Relaxed structures: In0.3125Ga0.6875As0.1875Sb0.8125/AlSb on GaSb(001)

Each layer is strained to the substrate's lattice, and an alloy is one quasirandom cell.

A superlattice of the two layers (Al24As4Ga15In9Sb44), relaxed in r2SCAN:
96
Lattice="8.6394 0 0 0 8.6394 0 0 0 37.245" pbc="T T T"
In 4.39 4.342 0.848
Ga 8.579 4.356 0.844
In 0.052 8.638 0.758
In 4.264 8.629 0.76
As 6.583 4.409 2.315
Sb 2.073 4.321 2.434
Sb 6.481 8.556 2.387
Sb 2.154 0.014 2.574
Ga 6.505 6.37 3.827
In 6.517 2.27 3.868
Ga 2.132 2.218 4.041
Ga 2.147 6.435 4.013
Sb 4.39 6.421 5.423
Sb 4.291 2.202 5.539
Sb 8.578 6.438 5.457
Sb 0.035 2.189 5.623
Ga 4.353 8.599 6.947
Ga 8.616 8.574 7.002
Ga 4.432 4.347 7.058
Ga 8.528 4.377 7.102
Sb 2.179 4.429 8.44
As 6.459 4.352 8.517
Sb 2.175 8.518 8.47
Sb 6.474 8.633 8.533
Ga 6.489 2.288 9.919
In 2.129 2.184 10.035
Ga 6.405 6.383 9.993
Ga 2.25 6.436 10.087
As 4.346 6.424 11.409
Sb 4.443 2.192 11.537
Sb 8.626 6.37 11.497
Sb 8.497 2.303 11.625
In 4.347 8.493 13.023
In 8.613 8.611 13.12
In 4.397 4.447 13.158
Ga 8.538 4.391 13.238
Sb 2.081 4.343 14.75
As 6.547 4.464 14.704
Sb 6.451 8.508 14.803
Sb 2.185 8.625 14.791
In 6.475 2.283 16.193
Ga 2.168 2.177 16.274
Ga 6.503 6.36 16.285
Ga 2.141 6.467 16.311
Sb 4.327 6.43 17.805
Sb 8.635 6.452 17.845
Sb 0.07 2.168 17.859
Sb 4.252 2.192 17.869
Al 4.323 8.616 19.334
Al 0.026 4.313 19.405
Al 4.294 4.328 19.417
Al 8.635 8.628 19.367
Sb 6.483 4.311 20.922
Sb 2.167 8.618 20.904
Sb 6.471 8.638 20.906
Sb 2.157 4.327 20.974
Al 2.162 2.137 22.467
Al 6.477 2.151 22.466
Al 2.158 6.491 22.494
Al 6.481 6.478 22.459
Sb -0.001 2.15 24.012
Sb 4.32 2.152 24.014
Sb 4.329 6.479 24.017
Sb 8.63 6.481 24.022
Al 4.321 4.315 25.557
Al 8.638 4.314 25.561
Al 4.323 8.636 25.56
Al 8.635 8.638 25.566
Sb 2.163 4.318 27.106
Sb 6.476 4.317 27.111
Sb 2.162 8.636 27.101
Sb 6.476 8.637 27.105
Al 2.165 2.154 28.647
Al 6.472 2.151 28.65
Al 2.164 6.482 28.652
Al 6.474 6.484 28.655
Sb 4.319 2.144 30.204
Sb 8.638 2.151 30.179
Sb 0 6.487 30.189
Sb 4.318 6.496 30.21
Al 0.005 0.005 31.74
Al 4.326 4.317 31.724
Al 8.631 4.314 31.71
Al 4.312 0.004 31.789
Sb 2.152 4.31 33.237
Sb 2.132 0.014 33.333
Sb 6.504 0.005 33.307
Sb 6.484 4.32 33.267
Al 6.503 2.179 34.84
Al 2.133 6.436 34.809
Al 6.501 6.467 34.833
Al 2.132 2.211 34.854
Sb 4.323 2.19 36.331
Sb 4.305 6.457 36.298
Sb 8.629 2.287 36.431
Sb 0.011 6.382 36.393
